Relaxed structures: P3121 BeF2(10-11) on Fd-3m Si(110)

3 cells of BeF2(10-11) on 4 of Si(110), with [2-1-1-3] along [1-1-2]; the film is strained by −3.1% and −3.9% in the plane and +1.4% along its normal. The learned potential PET-MAD placed the film on the substrate, for up to three pairs of terminations. DFT then relaxed up to 6 Å on each side of the interface, with the rest of the substrate held and the rest of the film rigid, and the same atoms of each slab alone.

The interface (54 Be, 108 F, 8 H and 96 Si atoms), relaxed in r2SCAN+rVV10:
266
Lattice="3.8403 5.431 0 -11.5209 5.431 0 0 0 56" pbc="T T F"
H -3.832 2.223 6.86
H 0.008 2.223 6.86
H -9.589 4.58 6.86
H -5.749 4.58 6.86
H -1.909 4.58 6.86
H 1.932 4.58 6.86
H -7.673 7.654 6.86
H -3.832 7.654 6.86
Si 0.008 1.355 8.077
Si -9.593 5.451 8.076
Si -5.753 5.451 8.076
Si -1.913 5.451 8.076
Si 1.927 5.451 8.076
Si -7.672 6.786 8.077
Si -3.832 6.786 8.077
Si 0.008 6.786 8.077
Si -3.834 2.723 9.976
Si 0.006 2.723 9.976
Si -5.754 4.077 9.975
Si -1.913 4.077 9.975
Si 1.927 4.077 9.975
Si -7.675 8.154 9.976
Si -3.834 8.154 9.976
Si -5.754 9.508 9.975
Si 0.004 1.359 11.889
Si -9.598 5.435 11.89
Si -5.758 5.435 11.89
Si -1.918 5.435 11.89
Si 1.922 5.435 11.89
Si -7.677 6.79 11.889
Si -3.836 6.79 11.889
Si 0.004 6.79 11.889
Si -3.84 2.715 13.803
Si 0 2.716 13.803
Si -5.76 4.073 13.803
Si -1.92 4.073 13.803
Si 1.92 4.073 13.803
Si -7.681 8.146 13.803
Si -3.84 8.146 13.803
Si -5.76 9.504 13.803
Si 0 1.358 15.723
Si -9.601 5.431 15.723
Si -5.76 5.431 15.723
Si -1.92 5.431 15.723
Si 1.92 5.431 15.723
Si -7.681 6.789 15.723
Si -3.84 6.789 15.723
Si 0 6.789 15.723
Si -3.84 2.715 17.643
Si 0 2.716 17.643
Si -5.76 4.073 17.643
Si -1.92 4.073 17.643
Si 1.92 4.073 17.643
Si -7.681 8.146 17.643
Si -3.84 8.146 17.643
Si -5.76 9.504 17.643
Si 0 1.358 19.564
Si -9.601 5.431 19.564
Si -5.76 5.431 19.564
Si -1.92 5.431 19.564
Si 1.92 5.431 19.564
Si -7.681 6.789 19.564
Si -3.84 6.789 19.564
Si 0 6.789 19.564
Si -3.84 2.715 21.484
Si 0 2.716 21.484
Si -5.76 4.073 21.484
Si -1.92 4.073 21.484
Si 1.92 4.073 21.484
Si -7.681 8.146 21.484
Si -3.84 8.146 21.484
Si -5.76 9.504 21.484
Si 0 1.358 23.404
Si -9.601 5.431 23.404
Si -5.76 5.431 23.404
Si -1.92 5.431 23.404
Si 1.92 5.431 23.404
Si -7.681 6.789 23.404
Si -3.84 6.789 23.404
Si 0 6.789 23.404
Si -3.883 2.733 25.296
Si -0.011 2.748 25.278
Si 1.942 4.041 25.276
Si -7.648 8.14 25.337
Si -5.731 9.508 25.337
Si -5.785 4.115 25.397
Si -1.954 4.077 25.354
Si -3.832 8.128 25.358
Si 0.049 1.386 27.145
Si 1.965 5.481 27.105
Si -0.044 6.652 27.102
Si -9.608 5.436 27.255
Si -2.008 5.356 27.342
Si -7.716 6.839 27.317
Si -5.762 5.493 27.387
Si -3.838 6.858 27.355
Si -3.719 2.875 28.636
Si 1.768 4.11 28.954
Si 0.028 2.59 29.105
Si -5.742 3.859 29.137
Si -7.664 8.444 29.078
Si -1.826 3.959 29.283
Si -3.966 8.163 29.328
Si -5.76 9.775 29.327
F 1.525 5.324 30.247
F -7.733 7.585 30.601
F -5.238 4.387 30.766
Be -10.35 5.208 31.407
Be -4.139 7.28 31.422
Be -1.676 3.761 31.615
F 3.501 4.993 31.655
F -1.154 7.484 31.744
Be 1.992 5.01 31.784
F -7.563 5.435 31.787
F 1.523 3.576 31.885
F -3.245 6.112 31.913
Be -7.111 6.892 31.91
F -5.592 6.938 31.851
Be -4.613 3.524 32.007
F -10.109 6.611 32.038
F -0.809 2.554 32.108
F -3.09 3.522 32.19
F -1.023 5.014 32.251
F -3.658 8.441 32.361
F -5.841 9.648 32.413
Be 0.688 2.46 32.503
Be -1.826 6.31 32.489
Be -8.178 4.338 32.675
F 1.534 5.793 33.041
F -7.632 7.518 33.219
F -5.207 4.04 33.326
F 0.801 2.745 34.021
F -1.845 6.559 34.015
F -7.956 4.715 34.135
Be 1.558 5.786 34.62
Be -4.893 3.953 34.848
Be -7.447 7.533 34.767
F -1.801 4.18 34.883
F -10.728 5.907 34.903
F -4.332 7.777 34.908
F -1.718 1.702 35.144
Be 1.211 1.918 35.237
F -3.882 2.865 35.235
F 2.486 4.691 35.205
Be -1.381 5.635 35.171
F 0.162 5.596 35.236
F -6.88 8.893 35.225
Be -7.681 3.753 35.291
F -4.276 5.299 35.268
F -6.438 6.484 35.266
F -8.789 7.318 35.475
Be -2.392 2.993 35.65
F -6.183 3.672 35.625
Be -4.957 6.612 35.674
Be -7.551 10.197 35.666
F 0.539 2.481 36.508
F -8.422 4.291 36.508
F -2.022 6.101 36.508
F -2.248 3.231 37.189
F -4.808 6.852 37.189
F -7.368 10.472 37.189
Be 0.824 2.546 38.027
Be -8.136 4.357 38.027
Be -1.736 6.167 38.027
F -4.974 4.562 38.089
F 1.427 6.372 38.089
F -7.534 8.183 38.089
Be -1.972 2.373 38.441
F 1.424 3.92 38.392
F -7.537 5.73 38.392
Be -4.532 5.994 38.441
F -1.136 7.54 38.392
Be -7.092 9.614 38.441
F -0.726 5.113 38.491
F -9.686 6.923 38.491
F -3.286 8.733 38.491
F -0.476 2.314 38.794
F -3.037 5.935 38.794
F -5.597 9.555 38.794
Be -5.634 3.415 38.856
Be 0.767 5.226 38.856
Be -8.194 7.036 38.856
F -2.692 2.912 39.695
F -5.252 6.533 39.695
F -7.812 10.153 39.695
F -5.478 3.662 40.377
F 0.922 5.473 40.377
F -8.039 7.283 40.377
Be -2.406 2.978 41.215
Be -4.966 6.598 41.215
Be -7.526 10.219 41.215
F 0.757 3.183 41.277
F -8.204 4.993 41.277
F -1.804 6.804 41.277
Be -5.202 2.804 41.629
F -1.807 4.351 41.579
Be 1.198 4.615 41.629
F -10.767 6.161 41.579
Be -7.762 6.425 41.629
F -4.367 7.971 41.579
F -1.396 1.923 41.678
F -3.956 5.544 41.678
F -6.516 9.165 41.678
Be 0.097 2.036 42.044
F -3.707 2.745 41.982
F 2.694 4.556 41.982
Be -2.464 5.657 42.044
F -6.267 6.366 41.982
Be -5.024 9.277 42.044
F -5.922 3.343 42.883
F 0.479 5.154 42.883
F -8.482 6.964 42.883
F 0.252 2.283 43.564
F -2.308 5.904 43.564
F -4.868 9.525 43.564
Be -5.612 3.399 44.397
F -2.437 3.585 44.376
Be 0.789 5.21 44.397
F -11.398 5.395 44.376
Be -8.172 7.02 44.397
F -4.997 7.206 44.376
Be 0.529 1.386 44.79
F -5.011 4.761 44.77
Be -2.031 5.006 44.79
F 1.39 6.571 44.77
F -7.571 8.381 44.77
Be -4.592 8.627 44.79
F -4.597 2.342 44.851
F 1.803 4.152 44.851
F -7.158 5.963 44.851
Be -3.09 2.469 45.212
F -0.523 4.976 45.189
Be -5.65 6.09 45.212
F -9.484 6.786 45.189
F -3.083 8.596 45.189
Be -8.21 9.711 45.212
F -0.216 1.861 46.053
F -2.776 5.481 46.053
F -5.336 9.102 46.053
F -2.902 2.823 46.684
F -5.463 6.444 46.684
F -8.023 10.065 46.684
Be 0.037 2.091 47.561
F 0.699 3.511 47.615
F -8.262 5.321 47.615
Be -2.524 5.711 47.561
F -1.861 7.131 47.615
Be -5.084 9.332 47.561
F -5.592 4.223 47.677
F 0.808 6.034 47.677
F -8.152 7.844 47.677
Be -6.322 2.999 47.909
Be 0.078 4.81 47.909
Be -8.882 6.62 47.909
Be -2.749 2.132 48.114
F -1.395 4.799 48.133
Be -5.309 5.753 48.114
F -10.355 6.609 48.133
F -3.955 8.42 48.133
Be -7.869 9.373 48.114
F -1.202 2.084 48.401
F -3.762 5.704 48.401
F -6.322 9.325 48.401
F -3.621 2.65 49.132
F 2.78 4.46 49.132
F -6.181 6.271 49.132

The strained slab of P3121 BeF2(10-11) alone (54 Be and 108 F atoms), relaxed in r2SCAN+rVV10:
162
Lattice="3.8403 5.431 0 -11.5209 5.431 0 0 0 32" pbc="T T F"
F -4.822 4.453 6.872
F 3.146 5.429 7.102
F -7.683 8.049 7.067
F -7.537 5.578 7.692
F -1.241 7.428 7.688
F 1.416 3.641 7.814
F -5.805 9.71 7.754
Be -4.646 3.507 7.93
Be -10.891 5.137 7.934
Be -7.287 7.071 8.041
F -3.713 8.494 7.961
F -1.138 4.934 8.149
Be -4.303 7.146 8.138
F -10.238 6.525 8.241
Be 2.312 4.794 8.265
F -3.088 3.248 8.351
Be -1.68 3.57 8.357
Be -8.232 4.434 8.351
F -3.293 6.093 8.355
F -5.707 6.998 8.425
F -0.716 2.475 8.457
Be -1.757 6.313 8.544
Be 0.852 2.487 8.636
F -7.907 9.939 9.094
F -5.232 3.911 9.343
F 1.447 5.663 9.266
F -7.889 7.313 9.491
F -8.182 4.539 9.929
F 1.086 2.811 10.126
F -1.578 6.527 10.059
Be -4.948 3.924 10.844
Be 1.55 5.73 10.821
F -1.814 4.166 10.871
Be -7.494 7.473 10.95
F -4.363 7.727 10.907
F -10.689 5.93 10.986
F -1.756 1.704 11.22
Be -7.795 3.77 11.224
F -3.925 2.872 11.346
F -4.301 5.274 11.27
Be -1.32 5.606 11.27
F -6.871 8.847 11.318
Be 1.305 1.909 11.359
F 2.491 4.692 11.434
F -6.466 6.409 11.377
F 0.187 5.5 11.508
F -6.284 3.704 11.557
Be -2.434 2.991 11.709
Be -4.979 6.574 11.72
Be -7.515 10.186 11.715
F -8.753 7.266 11.804
F 0.539 2.498 12.544
F -8.422 4.308 12.544
F -2.021 6.119 12.544
F -2.248 3.248 13.225
F -4.808 6.869 13.225
F -7.368 10.49 13.225
Be 0.825 2.564 14.064
Be -8.136 4.374 14.064
F -4.973 4.58 14.125
Be -1.735 6.185 14.064
F 1.427 6.39 14.125
F -7.534 8.2 14.125
F 1.424 3.937 14.428
F -7.537 5.747 14.428
F -1.136 7.558 14.428
Be -1.971 2.39 14.478
F -0.725 5.13 14.527
Be -4.532 6.011 14.478
F -9.686 6.94 14.527
F -3.285 8.751 14.527
Be -7.092 9.632 14.478
F -0.476 2.332 14.831
F -3.036 5.952 14.831
F -5.597 9.573 14.831
Be -5.634 3.432 14.892
Be 0.767 5.243 14.892
Be -8.194 7.053 14.892
F -2.691 2.929 15.732
F -5.252 6.55 15.732
F -7.812 10.171 15.732
F -5.478 3.68 16.413
F 0.922 5.49 16.413
F -8.038 7.301 16.413
Be -2.405 2.995 17.251
F 0.757 3.2 17.313
F -8.204 5.011 17.313
Be -4.966 6.616 17.251
F -1.803 6.821 17.313
Be -7.526 10.237 17.251
F -1.806 4.368 17.616
F -10.767 6.179 17.616
F -4.366 7.989 17.616
F -1.395 1.941 17.715
Be -5.202 2.822 17.666
Be 1.199 4.632 17.666
F -3.956 5.561 17.715
Be -7.762 6.442 17.666
F -6.516 9.182 17.715
F -3.706 2.763 18.018
F 2.694 4.573 18.018
F -6.267 6.383 18.018
Be 0.097 2.054 18.08
Be -2.463 5.674 18.08
Be -5.024 9.295 18.08
F -5.922 3.361 18.919
F 0.479 5.171 18.919
F -8.482 6.981 18.919
F 0.252 2.301 19.601
F -8.708 4.111 19.601
F -2.308 5.921 19.601
Be -5.611 3.417 20.433
F -2.437 3.603 20.413
Be 0.789 5.227 20.433
F -11.398 5.413 20.413
Be -8.172 7.037 20.433
F -4.997 7.223 20.413
F -2.45 1.157 20.807
Be 0.529 1.403 20.826
F -5.01 4.778 20.807
Be -2.031 5.024 20.826
F -7.571 8.399 20.807
Be -4.591 8.644 20.826
F -4.597 2.359 20.888
F 1.804 4.17 20.888
F -7.157 5.98 20.888
Be -3.09 2.487 21.248
F -0.523 4.993 21.225
Be -5.65 6.107 21.248
F -9.484 6.803 21.225
F -3.083 8.614 21.225
Be -8.21 9.728 21.248
F -0.216 1.878 22.089
F -2.776 5.499 22.089
F -5.336 9.119 22.089
F -2.902 2.841 22.721
F -5.462 6.461 22.721
F -8.023 10.082 22.721
Be 0.037 2.108 23.597
Be -2.523 5.729 23.597
Be -5.083 9.349 23.597
F 0.699 3.528 23.651
F -5.592 4.241 23.714
F -8.261 5.339 23.651
F 0.809 6.051 23.714
F -1.861 7.149 23.651
F -8.152 7.861 23.714
Be -6.322 3.017 23.946
Be 0.079 4.827 23.946
Be -8.882 6.637 23.946
Be -2.748 2.149 24.15
F -1.394 4.817 24.169
Be -5.309 5.77 24.15
F -10.355 6.627 24.169
F -3.955 8.437 24.169
Be -7.869 9.391 24.15
F -1.202 2.101 24.437
F -3.762 5.722 24.437
F -6.322 9.342 24.437
F -3.62 2.667 25.168
F 2.78 4.478 25.168
F -6.181 6.288 25.168
